Relaxed surfaces of SnO2MoS2 (P3m1)

Miller indices refer to the conventional cell with roughly a = 3.2 Å, c = 10.5 Å. A slab's termination, or an adsorbate's site, needn't be the most stable one. Unless it was free, the lattice is the bulk crystal's, which may come from another functional.

A (0001) slab (1 Mo, 2 O, 2 S and 1 Sn atoms), relaxed in r2SCAN+rVV10 with the first 2 atoms held:
6
Lattice="3.1862 0 0 -1.5931 2.7593 0 0 0 22.4252" pbc="T T F"
S 0 0 10.387
O 1.593 0.92 13.157
S 0 0 7.288
Mo 0 1.84 8.84
Sn 0 0 14.148
O 0 1.84 15.138

A (11-20) slab (8 Mo, 16 O, 16 S and 8 Sn atoms), relaxed in r2SCAN+rVV10:
48
Lattice="5.5187 0 0 0 10.6575 0 0 0 25.7317" pbc="T T F"
O 1.512 0.331 7.159
S 0.113 4.028 7.167
S 0.143 7.076 7.174
O 3.654 9.297 7.426
Mo 1.83 5.464 7.494
Sn 5.503 9.844 7.564
O 4.58 0.781 8.754
Mo 4.615 5.484 8.813
Sn 2.707 10.529 8.779
S 2.859 3.877 8.897
S 2.837 7.029 8.945
O 0.958 9.437 9.293
O 1.809 1.076 10.361
S 0.034 3.915 10.424
Sn 5.464 0.134 10.511
Mo 1.913 5.428 10.487
S 0.039 6.948 10.484
O 3.643 9.748 10.55
Sn 2.702 0.176 12.029
O 4.553 1.185 12.065
S 2.792 3.865 12.08
Mo 4.628 5.416 12.073
S 2.796 6.978 12.091
O 0.868 9.852 12.129
S 0.036 6.978 13.641
O 3.628 9.852 13.602
Sn 5.461 0.176 13.703
O 1.794 1.185 13.667
S 0.032 3.865 13.652
Mo 1.869 5.416 13.659
Sn 2.704 0.134 15.221
Mo 4.673 5.428 15.245
S 2.798 6.948 15.248
O 0.883 9.748 15.181
S 2.793 3.915 15.308
O 4.568 1.076 15.371
O 3.717 9.437 16.439
S 0.099 3.877 16.835
S 0.078 7.029 16.787
Mo 1.855 5.484 16.919
O 1.821 0.781 16.977
Sn 5.467 10.529 16.953
Mo 4.589 5.464 18.238
Sn 2.744 9.844 18.168
O 0.895 9.297 18.306
O 4.271 0.331 18.573
S 2.873 4.028 18.565
S 2.902 7.076 18.557

A (10-15) slab (7 Mo, 14 O, 14 S and 7 Sn atoms), relaxed in r2SCAN+rVV10 with the first 17 atoms held:
42
Lattice="3.1862 0 0 1.5931 17.4336 0 0 0 28.0982" pbc="T T F"
O 3.186 8.569 12.374
S 3.186 13.2 12.351
Mo 3.186 15.603 12.452
Sn 3.186 6.509 12.716
O 3.186 4.448 13.058
S 1.593 17.277 13.115
S 1.593 11.016 14.037
O 1.593 6.385 14.061
Mo 1.593 13.419 14.139
Sn 1.593 4.325 14.403
O 1.593 2.264 14.744
S 3.186 15.093 14.802
O 3.186 4.202 15.748
S 3.186 8.832 15.724
Mo 3.186 11.236 15.826
Sn 3.186 2.141 16.09
S 1.593 12.909 16.488
S 3.186 2.398 7.328
O 1.593 11.594 8.444
S 1.593 0.129 8.974
Mo 1.593 2.529 9.097
Sn 3.186 11.038 9.504
S 3.186 4.211 9.656
O 3.186 8.943 9.691
S 1.593 15.375 10.659
Mo 3.186 0.344 10.769
O 1.593 10.782 10.919
Sn 1.593 8.725 11.035
S 1.593 2.02 11.437
O 1.593 6.652 11.373
O 3.186 0.101 16.367
S 1.593 6.632 17.396
O 1.593 1.991 17.454
Mo 1.593 9.051 17.509
O 3.186 15.273 17.704
Sn 3.186 17.324 17.706
S 3.186 10.727 18.174
O 1.593 17.024 19.033
Mo 3.186 6.952 19.109
Sn 1.593 14.893 19.073
S 1.593 8.52 19.879
O 3.186 14.288 20.112

A (01-13) slab (12 Mo, 24 O, 24 S and 12 Sn atoms), relaxed in r2SCAN+rVV10 with the first 28 atoms held:
72
Lattice="6.3724 0 0 -1.5931 13.4948 0 0 0 27.6552" pbc="T T F"
O 1.593 1.337 11.641
O 4.779 1.337 11.641
S 0 8.825 11.648
S 3.186 8.825 11.648
Mo 1.593 8.167 13.324
Mo 4.779 8.167 13.324
S 0 6.379 13.548
S 3.186 6.379 13.548
O 0 0.339 13.581
O 3.186 0.339 13.581
Sn 1.593 1.684 13.701
Sn 4.779 1.684 13.701
O 0 3.029 13.821
O 3.186 3.029 13.821
S 1.593 10.518 13.828
S 4.779 10.518 13.828
Mo 0 9.86 15.503
Mo 3.186 9.86 15.503
S 1.593 8.072 15.727
S 4.779 8.072 15.727
O 1.593 2.031 15.761
O 4.779 2.031 15.761
Sn 0 3.377 15.88
Sn 3.186 3.377 15.88
O 1.593 4.722 16
O 4.779 4.722 16
S 0 12.21 16.007
S 3.186 12.21 16.007
S 0 5.46 7.365
S 3.186 3.678 7.823
Mo 1.543 4.775 9
Mo 4.829 4.773 9.001
O 1.594 10.405 9.125
O 4.779 10.401 9.128
S 0 3.024 9.257
S 1.599 7.109 9.451
S 4.773 7.108 9.45
Sn -0.001 11.529 9.542
Sn 3.187 11.531 9.541
O 1.593 12.993 9.514
O 4.78 12.989 9.504
Mo 3.186 6.467 11.137
Mo 0 6.494 11.163
S 1.594 4.681 11.367
S 4.778 4.681 11.368
Sn 0 0 11.506
O -0.005 12.116 11.524
O 3.191 12.116 11.523
Sn 1.593 13.475 11.521
Mo 4.779 11.537 17.669
Mo 1.593 11.576 17.696
S 0.025 9.772 17.905
S 3.161 9.772 17.905
S 0 0.412 18.039
O 0 3.741 17.951
O 3.186 3.747 17.951
Sn 1.593 5.094 18.056
Sn 4.779 5.094 18.056
O 0 6.461 18.067
O 3.186 6.463 18.067
S 3.186 0.459 18.325
Mo -0.203 13.228 19.796
Mo 3.389 13.228 19.796
O 1.593 5.55 20.07
O 4.779 5.552 20.071
Sn 0.001 7.011 20.06
Sn 3.185 7.012 20.059
S 4.779 11.35 20.062
S 1.593 11.622 20.159
O 1.593 8.129 20.502
O 4.78 8.131 20.494
S 0 0.926 21.253
